Relaxed point defects in TiSi8N12 (P21/m)

Each is one defect in a periodic cell, named by the atoms that it adds and removes. Nearby atoms may have rearranged, and its site needn't be the most stable one. Unless it was free, the lattice is the bulk crystal's, which may come from another functional.

One N vacancy (N95Si64Ti8, charge +1), loosely relaxed in r2SCAN:
167
Lattice="3.8541 5.8617 -6.6071 3.8541 -5.8617 -6.6071 -15.6156 0 -13.1722" pbc="T T T"
Si -7.534 0.733 -23.759
N -7.686 0.734 -22.05
N -7.636 -2.201 -22.016
N -4.892 0.733 -21.975
Ti -9.46 -2.197 -21.455
Ti -9.459 3.663 -21.453
Ti -9.478 0.736 -21.402
Si -6.305 0.733 -20.965
Si -6.284 -2.202 -20.943
N -6.31 -0.728 -20.012
N -6.31 2.195 -20.012
N -9.191 -2.193 -19.555
N -1.521 0.732 -19.588
N -9.189 3.657 -19.553
N -9.187 0.732 -19.526
Si -9.135 -3.668 -18.634
Si -9.124 -0.739 -18.607
Si -1.508 -0.734 -18.641
Si -9.124 2.203 -18.607
Si -9.134 5.132 -18.633
Si -6.145 -3.663 -18.265
Si -6.139 -0.73 -18.273
Si -6.139 2.195 -18.273
N -5.314 -2.196 -17.823
N -5.309 0.732 -17.824
N -5.314 3.661 -17.823
N -10.605 -3.667 -17.683
N -10.604 5.132 -17.682
N -7.753 -3.662 -17.592
N -13.004 -2.227 -17.617
N -10.568 -0.736 -17.646
N -7.735 -0.737 -17.587
N -2.917 -0.733 -17.621
N -0.126 -0.734 -17.596
N -12.999 0.735 -17.638
N -10.568 2.201 -17.646
N -7.735 2.199 -17.586
N -2.918 2.198 -17.621
N -13.004 3.693 -17.614
N -7.752 5.125 -17.591
Si -11.34 -2.192 -17.11
Si -3.72 -2.198 -17.117
Si -11.341 0.733 -17.113
Si -3.718 0.733 -17.116
Si -11.339 3.658 -17.11
Si -7.933 -3.664 -15.863
Si -7.924 -0.732 -15.86
Si -0.336 -0.733 -15.877
Si -7.924 2.197 -15.859
Si -0.337 2.199 -15.877
Si -7.933 5.129 -15.863
N -11.489 -2.194 -15.41
N -8.732 -2.198 -15.36
N -3.927 -2.2 -15.396
N -1.135 -2.198 -15.369
N -11.49 0.733 -15.411
N -8.727 0.732 -15.357
N -3.925 0.734 -15.395
N -1.134 0.733 -15.369
N -8.732 3.663 -15.36
N -3.927 3.668 -15.396
N -6.347 -3.665 -15.173
N -6.341 -0.733 -15.169
N 1.26 -0.733 -15.177
N -6.341 2.198 -15.169
N -6.347 5.13 -15.173
Ti -13.316 0.732 -14.845
Si -5.518 -5.129 -14.712
Si -5.518 -2.199 -14.712
Si -5.516 0.733 -14.711
Si 2.08 0.733 -14.728
Si -5.518 3.664 -14.712
Si -2.546 -2.198 -14.35
Si -2.546 3.666 -14.35
Si -10.138 -2.193 -14.336
Si -10.138 0.733 -14.338
Si -2.545 0.734 -14.35
N -2.529 -3.662 -13.399
N -10.145 -0.731 -13.392
N -2.531 -0.733 -13.402
N 5.174 -0.725 -13.395
N -10.146 2.197 -13.392
N -2.531 2.2 -13.402
N -5.375 -2.2 -12.981
N 2.23 -2.203 -12.993
N -5.374 0.732 -12.981
N 2.232 0.732 -12.992
N -5.375 3.664 -12.982
N -13.037 0.732 -12.95
Si 2.222 -0.738 -12.061
Si 2.223 2.201 -12.06
Si -5.362 -3.664 -12.034
Si -5.363 -0.733 -12.034
Si -5.363 2.197 -12.034
Si -2.388 -3.663 -11.668
Si -9.999 -0.734 -11.658
Si -2.389 -0.733 -11.671
Si -2.39 2.199 -11.672
Si -2.388 5.129 -11.668
Ti 5.433 -0.695 -11.496
Ti 5.437 2.154 -11.503
N -1.564 -5.129 -11.202
N -1.562 -2.196 -11.205
N -9.176 0.732 -11.201
N -1.56 0.733 -11.216
N -1.561 3.662 -11.205
N -3.981 -3.664 -10.989
N 0.819 -3.665 -11.021
N -6.775 -0.732 -11.017
N -3.981 -0.733 -10.99
N 0.831 -0.734 -11.019
N 3.599 -0.737 -11.004
N -6.774 2.197 -11.017
N -3.981 2.197 -10.99
N 0.832 2.2 -11.018
N 3.603 2.197 -11.006
Si 0.022 -5.129 -10.512
Si -7.575 -2.198 -10.51
Si 0.023 -2.2 -10.514
Si -7.576 0.733 -10.508
Si 0.022 0.733 -10.522
Si 0.024 3.667 -10.513
Si 3.422 -3.667 -9.273
Si -4.189 -0.733 -9.27
Si 3.429 -0.734 -9.292
Si -4.189 2.198 -9.27
Si 3.429 2.201 -9.293
N 5.116 -0.711 -8.857
N 5.115 2.181 -8.855
N -0.165 -5.127 -8.778
N 5.077 -3.66 -8.753
N -4.989 -2.197 -8.762
N -0.159 -2.21 -8.782
N -7.78 0.734 -8.786
N -4.987 0.733 -8.76
N -0.167 0.735 -8.797
N 2.662 0.734 -8.76
N -0.159 3.679 -8.781
N 2.646 -5.129 -8.736
N 2.663 -2.193 -8.741
N 2.663 3.66 -8.741
N -2.595 -3.663 -8.57
N -2.591 -0.733 -8.575
N -2.591 2.2 -8.576
Si -1.768 -2.198 -8.121
Si -1.769 0.733 -8.122
Si -1.768 3.664 -8.121
Si 1.234 -2.197 -7.754
Si 1.224 0.734 -7.772
Si 1.234 3.666 -7.753
Si 1.22 -5.129 -7.746
Si -6.397 0.734 -7.741
N 1.32 -3.668 -6.793
N -6.383 -0.732 -6.792
N 1.283 -0.728 -6.837
N 1.282 2.197 -6.839
N -1.622 -2.195 -6.385
N -1.627 0.732 -6.387
Si -1.633 -0.73 -5.443
Si -1.633 2.194 -5.443
Ti 1.544 -0.74 -4.943
Ti 1.543 2.209 -4.944
N -3.034 -0.731 -4.414
N -0.278 -0.73 -4.372
N -0.278 2.193 -4.372
Si -0.432 -0.729 -2.666
N 1.224 -0.737 -2.148

One N vacancy (N95Si64Ti8, charge -1, atomic moments summing to 1.6 μB), loosely relaxed in r2SCAN:
167
Lattice="3.8541 5.8617 -6.6071 3.8541 -5.8617 -6.6071 -15.6156 0 -13.1722" pbc="T T T"
Si -7.608 0.732 -23.807
N -7.651 0.734 -22.057
N -7.589 -2.205 -22.024
N -4.857 0.734 -21.98
Ti -9.442 -2.194 -21.521
Ti -9.463 0.73 -21.455
Ti -9.442 3.657 -21.521
Si -6.26 -2.199 -20.958
Si -6.29 0.734 -20.991
N -6.264 -0.726 -20.023
N -6.263 2.194 -20.023
N -9.161 -2.196 -19.592
N -9.16 0.732 -19.559
N -1.522 0.733 -19.596
N -9.161 3.659 -19.592
Si -9.136 -3.663 -18.654
Si -9.135 5.127 -18.654
Si -9.123 -0.741 -18.647
Si -1.507 -0.732 -18.646
Si -9.123 2.204 -18.647
Si -6.134 -3.664 -18.284
Si -6.131 -0.729 -18.292
Si -6.131 2.195 -18.292
N -5.302 -2.195 -17.828
N -5.301 0.733 -17.822
N -5.302 3.661 -17.828
N -10.56 -3.665 -17.676
N -10.549 -0.736 -17.663
N -10.549 2.2 -17.663
N -10.56 5.129 -17.676
N -7.731 -3.662 -17.614
N -12.985 -2.257 -17.563
N -7.723 -0.737 -17.612
N -2.913 -0.732 -17.624
N -0.131 -0.732 -17.6
N -12.997 0.73 -17.637
N -7.723 2.201 -17.612
N -2.913 2.198 -17.624
N -12.986 3.718 -17.564
N -7.73 5.125 -17.614
Si -11.326 -2.207 -17.127
Si -3.719 -2.197 -17.122
Si -11.334 0.733 -17.139
Si -3.717 0.733 -17.119
Si -11.327 3.672 -17.127
Si -7.925 -3.665 -15.892
Si -7.918 -0.731 -15.89
Si -0.334 -0.732 -15.877
Si -7.918 2.198 -15.89
Si -0.334 2.199 -15.877
Si -7.925 5.132 -15.892
N -11.443 -2.188 -15.417
N -8.698 -2.196 -15.368
N -3.922 -2.197 -15.399
N -1.141 -2.197 -15.375
N -11.472 0.735 -15.428
N -8.707 0.734 -15.375
N -3.919 0.734 -15.397
N -1.139 0.734 -15.374
N 3.671 0.734 -15.381
N -8.698 3.663 -15.368
N -3.922 3.666 -15.399
N -6.333 -3.664 -15.188
N -6.331 -0.73 -15.184
N 1.249 -0.733 -15.177
N -6.331 2.197 -15.184
N -6.333 5.131 -15.188
Ti -13.311 0.731 -14.865
Si -5.517 -5.128 -14.725
Si -5.519 -2.198 -14.724
Si -5.515 0.733 -14.722
Si 2.078 0.734 -14.712
Si -5.519 3.665 -14.724
Si -10.114 -2.194 -14.351
Si -2.544 -2.197 -14.35
Si -10.126 0.734 -14.361
Si -2.544 3.665 -14.351
Si -2.542 0.734 -14.349
N -2.531 -3.662 -13.401
N -10.102 -0.727 -13.407
N -2.531 -0.732 -13.4
N 5.112 -0.724 -13.403
N -10.102 2.196 -13.407
N -2.531 2.2 -13.4
N -5.376 -2.199 -12.989
N 2.196 -2.2 -12.979
N -13.01 0.731 -12.97
N -5.374 0.733 -12.987
N 2.186 0.732 -12.983
N -5.376 3.664 -12.989
Si -5.362 -3.664 -12.039
Si -5.362 -0.733 -12.039
Si 2.216 -0.732 -12.033
Si -5.362 2.198 -12.039
Si 2.217 2.197 -12.032
Si -2.386 -3.663 -11.664
Si -9.988 -0.732 -11.677
Si -2.387 -0.733 -11.664
Si -2.387 2.2 -11.664
Si -2.386 5.13 -11.664
Ti 5.418 -0.547 -11.46
Ti 5.42 2.007 -11.461
N -1.57 -5.128 -11.204
N -1.572 -2.198 -11.202
N -9.161 0.733 -11.206
N -1.574 0.733 -11.202
N -1.572 3.665 -11.202
N -3.985 -3.664 -10.993
N 0.803 -3.663 -11.011
N -6.769 -0.732 -11.018
N -3.986 -0.734 -10.992
N 0.796 -0.733 -11.013
N 3.546 -0.733 -10.968
N -6.769 2.198 -11.018
N -3.985 2.199 -10.992
N 0.797 2.199 -11.013
N 3.548 2.194 -10.969
Si 0.019 -5.129 -10.492
Si -7.573 -2.198 -10.514
Si 0.017 -2.198 -10.492
Si -7.573 0.733 -10.512
Si 0.016 0.733 -10.494
Si 0.017 3.665 -10.492
Si 3.405 -3.665 -9.26
Si -4.187 -0.732 -9.269
Si 3.399 -0.733 -9.272
Si -4.188 2.199 -9.269
Si 3.399 2.197 -9.272
N 5.073 -3.665 -8.758
N -4.995 -2.197 -8.768
N -0.181 -2.198 -8.77
N 5.08 -0.721 -8.803
N -7.773 0.734 -8.789
N -4.994 0.734 -8.767
N -0.182 0.734 -8.77
N 5.08 2.183 -8.804
N -0.181 3.667 -8.77
N 2.636 -5.13 -8.725
N 2.639 -2.198 -8.716
N 2.639 0.732 -8.712
N 2.639 3.662 -8.716
N -2.605 -3.661 -8.57
N -2.604 -0.731 -8.567
N -2.604 2.198 -8.567
Si -1.776 -2.197 -8.101
Si -1.777 0.734 -8.098
Si -1.776 3.665 -8.101
Si 1.214 -5.128 -7.717
Si 1.214 -2.214 -7.716
Si -6.397 0.734 -7.742
Si 1.213 0.733 -7.723
Si 1.214 3.68 -7.716
N 1.259 -3.671 -6.796
N -6.385 -0.731 -6.793
N 1.256 -0.738 -6.807
N 1.255 2.205 -6.807
N -1.658 -2.197 -6.372
N -1.65 0.732 -6.369
Si -1.63 -0.734 -5.419
Si -1.63 2.199 -5.419
Ti 1.561 -0.793 -4.904
Ti 1.561 2.253 -4.903
N -3.05 -0.733 -4.404
N -0.291 -0.735 -4.353
N -0.291 2.198 -4.353
Si -0.448 -0.733 -2.653
N 1.219 -0.735 -2.151

One N vacancy (N95Si64Ti8, charge -2, atomic moments summing to 0.8 μB), loosely relaxed in r2SCAN:
167
Lattice="3.8541 5.8617 -6.6071 3.8541 -5.8617 -6.6071 -15.6156 0 -13.1722" pbc="T T T"
Si -7.611 0.732 -23.834
N -7.629 0.735 -22.072
N -7.535 -2.204 -22.021
N -4.838 0.734 -21.997
Ti -9.421 -2.194 -21.601
Ti -9.46 0.731 -21.499
Si -6.226 -2.198 -20.959
Si -6.276 0.734 -21.007
N -6.222 -0.722 -20.029
N -6.222 2.191 -20.029
N -9.137 -2.195 -19.632
N -9.14 0.731 -19.59
N -1.525 0.732 -19.602
N -9.137 3.658 -19.632
Si -9.125 -3.658 -18.689
Si -9.117 -0.743 -18.685
Si -1.51 -0.732 -18.651
Si -9.116 2.207 -18.685
Si -9.124 5.122 -18.69
Si -6.121 -3.665 -18.295
Si -6.121 -0.728 -18.302
Si -6.121 2.194 -18.302
N -5.292 -2.195 -17.831
N -5.294 0.733 -17.817
N -5.292 3.662 -17.831
N -10.524 -3.662 -17.683
N -10.531 -0.734 -17.683
N -10.531 2.199 -17.684
N -10.523 5.127 -17.684
N -7.714 -3.662 -17.637
N -7.713 -0.738 -17.633
N -2.909 -0.732 -17.623
N -0.138 -0.732 -17.601
N -13.004 0.731 -17.627
N -7.712 2.202 -17.633
N -2.909 2.198 -17.622
N -12.953 -2.266 -17.476
N -12.953 3.728 -17.478
Si -11.332 0.733 -17.165
Si -11.288 -2.211 -17.12
Si -3.716 -2.197 -17.122
Si -3.715 0.733 -17.118
Si -11.287 3.677 -17.121
Si -7.917 -3.666 -15.919
Si -7.909 -0.731 -15.915
Si -0.337 -0.733 -15.877
Si -7.909 2.198 -15.915
Si -0.337 2.199 -15.877
Si -7.917 5.134 -15.919
N -11.39 -2.187 -15.413
N -8.669 -2.196 -15.378
N -3.918 -2.197 -15.398
N -1.146 -2.198 -15.377
N -11.448 0.735 -15.447
N -8.688 0.734 -15.393
N -3.913 0.734 -15.395
N -1.144 0.733 -15.376
N 3.657 0.734 -15.368
N -8.669 3.664 -15.378
N -3.918 3.665 -15.398
N -6.324 -3.665 -15.201
N -6.321 -0.729 -15.197
N 1.239 -0.734 -15.174
N -6.321 2.196 -15.196
N -6.324 5.132 -15.201
Ti -13.276 -2.207 -14.994
Ti -13.301 0.731 -14.906
Si -5.517 -5.128 -14.734
Si -5.52 -2.198 -14.732
Si -5.513 0.733 -14.73
Si 2.068 0.733 -14.699
Si -5.52 3.665 -14.732
Si -10.08 -2.195 -14.352
Si -10.11 0.734 -14.379
Si -2.545 -2.197 -14.348
Si -2.541 0.734 -14.346
Si -2.545 3.664 -14.348
N -2.531 -3.662 -13.398
N -10.061 -0.723 -13.414
N -2.53 -0.732 -13.397
N 5.077 -0.727 -13.393
N -10.061 2.192 -13.415
N -2.53 2.2 -13.397
N -5.379 -2.199 -12.994
N 2.164 -2.2 -12.968
N -12.99 0.732 -13.003
N -5.376 0.732 -12.992
N 2.153 0.732 -12.972
N -5.379 3.664 -12.994
Si -5.364 -3.664 -12.043
Si -5.364 -0.733 -12.043
Si 2.193 -0.732 -12.016
Si -5.364 2.198 -12.042
Si 2.193 2.197 -12.016
Si -2.39 -3.664 -11.659
Si -9.975 -0.73 -11.688
Si -2.39 -0.733 -11.658
Si -2.39 2.2 -11.658
Si -2.39 5.13 -11.659
Ti 5.377 -0.553 -11.446
Ti 5.376 2.015 -11.448
N -1.581 -5.129 -11.198
N -1.585 -2.2 -11.194
N -9.149 0.733 -11.204
N -1.589 0.733 -11.189
N -1.585 3.666 -11.194
N -3.992 -3.665 -10.994
N 0.783 -3.663 -10.999
N -11.568 -0.736 -11.03
N -6.764 -0.732 -11.016
N -3.992 -0.735 -10.992
N 0.767 -0.732 -11.004
N -6.764 2.198 -11.016
N -3.992 2.199 -10.992
N 0.766 2.197 -11.003
N 3.502 -0.739 -10.947
N 3.502 2.2 -10.947
Si 0.009 -5.129 -10.474
Si -7.57 -2.198 -10.515
Si 0.005 -2.199 -10.474
Si -7.568 0.733 -10.51
Si 0.001 0.733 -10.471
Si 0.005 3.665 -10.474
Si -4.191 -0.732 -9.269
Si 3.382 -0.733 -9.254
Si -4.191 2.198 -9.269
Si 3.381 2.196 -9.254
Si 3.391 -3.665 -9.245
N 5.065 -3.666 -8.768
N -5 -2.197 -8.77
N -0.197 -2.194 -8.757
N 5.063 -0.725 -8.798
N -7.768 0.734 -8.788
N -4.999 0.733 -8.769
N 5.062 2.186 -8.796
N -0.197 3.662 -8.757
N 2.624 -5.13 -8.701
N 2.625 -2.2 -8.692
N -0.193 0.734 -8.75
N 2.623 0.732 -8.685
N 2.624 3.663 -8.692
N -2.615 -3.661 -8.567
N -2.615 -0.73 -8.562
N -2.615 2.197 -8.562
Si -1.787 -2.197 -8.087
Si -1.786 0.733 -8.082
Si -1.787 3.664 -8.087
Si 1.204 -5.129 -7.692
Si 1.201 -2.212 -7.694
Si -6.397 0.734 -7.739
Si 1.204 0.734 -7.688
Si 1.201 3.679 -7.694
N 1.223 -3.668 -6.787
N -6.385 -0.732 -6.791
N 1.237 -0.742 -6.786
N 1.237 2.209 -6.784
N -1.689 -2.197 -6.361
N -1.676 0.732 -6.355
Si -1.641 -0.735 -5.401
Si -1.642 2.2 -5.401
Ti 1.553 -0.83 -4.87
Ti 1.553 2.292 -4.867
N -3.071 -0.733 -4.392
N -0.318 -0.735 -4.334
N -0.319 2.198 -4.333
Si -0.463 -0.734 -2.638
N 1.211 -0.734 -2.161

One Ti vacancy (N96Si64Ti7, charge -4), loosely relaxed in r2SCAN:
167
Lattice="3.8541 5.8617 -6.6071 3.8541 -5.8617 -6.6071 -15.6156 0 -13.1722" pbc="T T T"
Si -7.462 0.734 -23.676
N -7.615 0.733 -22.052
N -7.605 -2.215 -22.04
N -10.483 -3.613 -21.907
N -4.82 0.733 -21.93
Ti -9.453 -1.963 -21.493
Ti -9.453 3.425 -21.492
Si -6.292 -2.186 -20.964
Si -6.378 0.733 -20.999
N -6.235 -0.737 -20.006
N -6.236 2.205 -20.006
N -9.151 -2.168 -19.566
N -1.524 0.732 -19.593
N -9.15 3.633 -19.566
N -9.083 0.732 -19.539
Si -9.128 -3.637 -18.665
Si -9.106 -0.665 -18.681
Si -9.106 2.131 -18.681
Si -9.127 5.103 -18.665
Si -1.515 -0.731 -18.643
Si -6.143 -3.661 -18.285
Si -6.144 -0.732 -18.294
Si -6.144 2.197 -18.294
N -5.292 -2.201 -17.816
N -5.296 0.733 -17.812
N -5.292 3.666 -17.817
N -10.518 -3.655 -17.663
N -12.916 -2.167 -17.709
N -12.948 0.737 -17.666
N -12.916 3.641 -17.708
N -10.517 5.124 -17.663
N -7.72 -3.665 -17.603
N -7.701 -0.763 -17.583
N -10.502 -0.729 -17.624
N -2.906 -0.732 -17.607
N -0.137 -0.726 -17.6
N -10.502 2.199 -17.625
N -7.7 2.227 -17.583
N -2.906 2.198 -17.607
Si -11.278 -2.195 -17.129
Si -3.728 -2.198 -17.118
Si -11.281 0.735 -17.125
Si -3.731 0.733 -17.118
Si -11.278 3.665 -17.128
Si -7.943 -3.673 -15.883
Si -7.929 -0.739 -15.891
Si -0.329 -0.733 -15.877
Si -7.929 2.205 -15.891
Si -0.329 2.199 -15.876
Si -7.943 5.139 -15.883
N -11.46 -2.18 -15.433
N -3.916 -2.197 -15.39
N -1.139 -2.197 -15.367
N -11.458 0.734 -15.423
N -3.917 0.734 -15.388
N -1.135 0.733 -15.364
N -3.916 3.665 -15.39
N -8.693 -2.198 -15.342
N -14.336 -0.784 -15.302
N -8.687 0.733 -15.345
N -8.693 3.665 -15.342
N -6.323 -3.66 -15.184
N -6.327 -0.732 -15.162
N 1.257 -0.739 -15.211
N -6.327 2.197 -15.163
N -6.323 5.126 -15.184
Ti -13.305 0.732 -14.844
Si -5.531 -5.128 -14.728
Si -5.525 -2.198 -14.725
Si -5.524 0.733 -14.72
Si 2.093 0.734 -14.739
Si -5.525 3.664 -14.725
Si -10.147 -2.208 -14.357
Si -10.135 0.734 -14.358
Si -2.545 -2.198 -14.346
Si -2.544 0.734 -14.345
Si -2.545 3.666 -14.346
N -2.529 -3.664 -13.395
N -10.098 -0.731 -13.4
N -2.529 -0.733 -13.395
N 5.053 -0.736 -13.356
N -10.098 2.199 -13.4
N -2.529 2.201 -13.395
N -5.374 -2.2 -12.981
N 2.143 -2.213 -12.996
N -12.982 0.732 -12.953
N -5.369 0.732 -12.978
N 2.087 0.732 -13.027
N -5.374 3.665 -12.982
Si 2.158 -0.726 -12.072
Si 2.157 2.191 -12.072
Si -5.369 -3.666 -12.036
Si -5.369 -0.735 -12.034
Si -5.369 2.199 -12.034
Si -2.386 -3.668 -11.654
Si -9.997 -0.736 -11.678
Si -2.393 -0.737 -11.656
Si -2.393 2.204 -11.656
Si -2.386 5.134 -11.654
Ti 5.394 -0.723 -11.271
N 6.565 0.737 -11.252
Ti 5.395 2.195 -11.274
N -1.568 -5.128 -11.195
N -1.588 -2.204 -11.197
N -9.153 0.733 -11.208
N -1.607 0.733 -11.195
N -1.587 3.67 -11.197
N 0.732 -0.731 -11.051
N 0.732 2.197 -11.051
N -3.991 -3.671 -10.993
N 0.794 -3.661 -11.015
N -11.574 -0.734 -10.995
N -6.763 -0.731 -11.002
N -3.994 -0.739 -10.987
N 3.436 -0.723 -11.018
N -6.763 2.197 -11.002
N -3.994 2.204 -10.988
N 3.436 2.183 -11.019
Si 0.037 -5.128 -10.471
Si -7.582 -2.198 -10.511
Si 0.014 -2.199 -10.484
Si -7.584 0.733 -10.511
Si -0.007 0.733 -10.496
Si 0.014 3.666 -10.484
Si -4.187 -0.731 -9.264
Si 3.407 -0.726 -9.313
Si -4.187 2.197 -9.265
Si 3.407 2.192 -9.314
Si 3.465 -3.648 -9.209
N 5.083 -0.76 -9.147
N 5.084 2.227 -9.148
N -0.162 -5.126 -8.763
N -4.992 -2.198 -8.76
N -0.186 -2.189 -8.774
N -7.774 0.734 -8.784
N -4.999 0.734 -8.763
N -0.197 0.735 -8.78
N -0.186 3.66 -8.774
N 2.674 -5.128 -8.672
N 2.628 -2.196 -8.71
N 2.621 0.734 -8.734
N 2.628 3.663 -8.71
N -2.597 -3.655 -8.604
N -2.61 -0.723 -8.575
N -2.61 2.191 -8.575
Si -1.771 -2.191 -8.109
Si -1.773 0.734 -8.086
Si -1.771 3.658 -8.109
Si 1.221 -2.231 -7.694
Si -6.403 0.734 -7.74
Si 1.223 0.735 -7.74
Si 1.221 3.702 -7.694
Si 1.243 -5.127 -7.64
N -6.383 -0.73 -6.788
N 1.215 -0.727 -6.817
N 1.215 2.199 -6.817
N 1.199 -3.654 -6.75
N -1.711 -2.184 -6.388
N -1.656 0.732 -6.358
Si -1.614 -0.74 -5.4
Si -1.614 2.205 -5.4
Ti 1.575 -0.736 -4.914
Ti 1.574 2.209 -4.914
N -3.06 -0.734 -4.409
N -0.286 -0.74 -4.329
N -0.285 2.201 -4.329
Si -0.388 -0.748 -2.602

One Ti vacancy (N96Si64Ti7, charge -3, atomic moments summing to 0.7 μB), loosely relaxed in r2SCAN:
167
Lattice="3.8541 5.8617 -6.6071 3.8541 -5.8617 -6.6071 -15.6156 0 -13.1722" pbc="T T T"
N -9.066 0.715 -24.396
Si -7.471 0.709 -23.781
N -7.602 -2.094 -22.051
N -7.524 0.844 -22.083
N -10.501 -3.632 -21.902
N -4.818 0.742 -21.943
Ti -9.485 -2.006 -21.497
Ti -9.464 3.445 -21.508
Si -6.285 -2.174 -20.972
Si -6.279 0.742 -20.942
N -6.229 -0.726 -20.004
N -6.217 2.213 -20
N -9.167 -2.178 -19.56
N -9.074 0.72 -19.576
N -1.526 0.734 -19.595
N -9.145 3.621 -19.576
Si -9.111 -3.647 -18.665
Si -9.11 -0.672 -18.687
Si -9.105 2.121 -18.698
Si -9.113 5.091 -18.682
Si -1.514 -0.729 -18.644
Si -6.132 -3.656 -18.295
Si -6.139 -0.729 -18.278
Si -6.137 2.206 -18.277
N -5.29 -2.196 -17.821
N -5.293 0.737 -17.815
N -5.29 3.673 -17.816
N -12.923 -2.182 -17.695
N -12.957 0.725 -17.653
N -12.93 3.626 -17.693
N -10.517 5.112 -17.689
N -10.508 -3.674 -17.641
N -7.709 -3.664 -17.606
N -7.704 -0.757 -17.591
N -10.509 -0.734 -17.629
N -2.909 -0.73 -17.611
N -0.139 -0.728 -17.6
N -10.505 2.194 -17.633
N -7.705 2.22 -17.594
N -2.909 2.201 -17.611
Si -11.286 -2.196 -17.13
Si -3.722 -2.195 -17.114
Si -11.288 0.732 -17.132
Si -3.724 0.736 -17.113
Si -11.287 3.658 -17.148
Si -7.924 -3.658 -15.889
Si -7.926 -0.731 -15.895
Si -0.333 -0.733 -15.876
Si -7.927 2.207 -15.898
Si -0.333 2.199 -15.876
Si -7.93 5.137 -15.898
N -11.447 -2.208 -15.436
N -3.915 -2.194 -15.389
N -1.141 -2.198 -15.369
N -8.691 0.738 -15.353
N -3.917 0.736 -15.387
N -1.14 0.733 -15.367
N 3.684 0.733 -15.361
N -11.459 0.757 -15.428
N -8.696 3.673 -15.356
N -3.917 3.667 -15.388
N -8.69 -2.194 -15.35
N -14.349 -0.784 -15.296
N -6.322 -3.656 -15.185
N -6.327 -0.728 -15.171
N 1.25 -0.74 -15.201
N -6.33 2.202 -15.171
N -6.327 5.131 -15.186
Ti -13.313 0.725 -14.851
Si -5.525 -5.125 -14.727
Si -5.519 -2.192 -14.723
Si -5.522 0.737 -14.721
Si 2.083 0.732 -14.73
Si -5.522 3.666 -14.724
Si -10.136 -2.196 -14.36
Si -10.135 0.743 -14.364
Si -2.542 -2.198 -14.343
Si -2.543 0.734 -14.342
Si -2.543 3.666 -14.343
N -2.53 -3.664 -13.392
N -10.099 -0.724 -13.409
N -2.532 -0.733 -13.393
N -10.105 2.214 -13.414
N -2.532 2.201 -13.393
N 5.061 -0.742 -13.347
N -5.376 -2.197 -12.984
N 2.146 -2.212 -12.989
N -12.986 0.728 -12.954
N -5.375 0.735 -12.981
N 2.096 0.73 -13.016
N -5.378 3.667 -12.985
Si 2.154 -0.729 -12.062
Si 2.152 2.189 -12.065
Si -5.368 -3.663 -12.037
Si -5.369 -0.732 -12.034
Si -5.368 2.201 -12.035
Si -2.387 -3.669 -11.651
Si -9.986 -0.729 -11.684
Si -2.395 -0.738 -11.654
Si -2.394 2.203 -11.654
Si -2.387 5.134 -11.651
Ti 5.379 -0.745 -11.287
Ti 5.383 2.186 -11.273
N -1.569 -5.129 -11.19
N -1.587 -2.204 -11.193
N -9.149 0.739 -11.217
N -1.606 0.732 -11.194
N -1.587 3.669 -11.194
N -3.993 -3.669 -10.993
N 0.795 -3.663 -11.005
N -11.568 -0.733 -11.006
N -6.765 -0.728 -11.005
N -3.996 -0.738 -10.988
N 0.734 -0.732 -11.04
N 3.439 -0.729 -11.006
N -6.765 2.201 -11.005
N -3.996 2.204 -10.989
N 0.734 2.195 -11.041
N 3.438 2.182 -11.011
Si 0.033 -5.13 -10.464
Si -7.576 -2.194 -10.506
Si 0.011 -2.2 -10.478
Si -7.579 0.737 -10.509
Si -0.011 0.732 -10.491
Si 0.01 3.664 -10.479
Si -4.188 -0.731 -9.265
Si 3.4 -0.73 -9.301
Si -4.188 2.197 -9.265
Si 3.397 2.189 -9.307
Si 3.447 -3.659 -9.212
N 5.088 -0.77 -9.132
N 5.082 2.228 -9.148
N -4.996 -2.198 -8.762
N -0.188 -2.197 -8.765
N -7.773 0.735 -8.783
N -4.999 0.733 -8.764
N -0.199 0.733 -8.774
N -0.19 3.662 -8.766
N 2.659 -5.134 -8.673
N 2.631 -2.203 -8.698
N 2.628 0.73 -8.716
N 2.629 3.662 -8.702
N -2.604 -3.658 -8.593
N -2.612 -0.726 -8.57
N -2.612 2.19 -8.57
Si -1.777 -2.193 -8.104
Si -1.777 0.732 -8.084
Si -1.778 3.658 -8.104
Si 1.217 -2.235 -7.69
Si -6.4 0.734 -7.738
Si 1.216 0.73 -7.737
Si 1.216 3.695 -7.693
Si 1.232 -5.13 -7.638
N -6.385 -0.729 -6.785
N 1.221 -0.732 -6.811
N 1.219 2.193 -6.812
N 1.209 -3.659 -6.737
N -1.709 -2.188 -6.382
N -1.659 0.73 -6.354
Si -1.621 -0.742 -5.399
Si -1.623 2.203 -5.399
Ti 1.57 -0.745 -4.915
Ti 1.565 2.19 -4.917
N -3.058 -0.736 -4.398
N -0.285 -0.744 -4.33
N -0.288 2.199 -4.33
Si -0.402 -0.748 -2.604
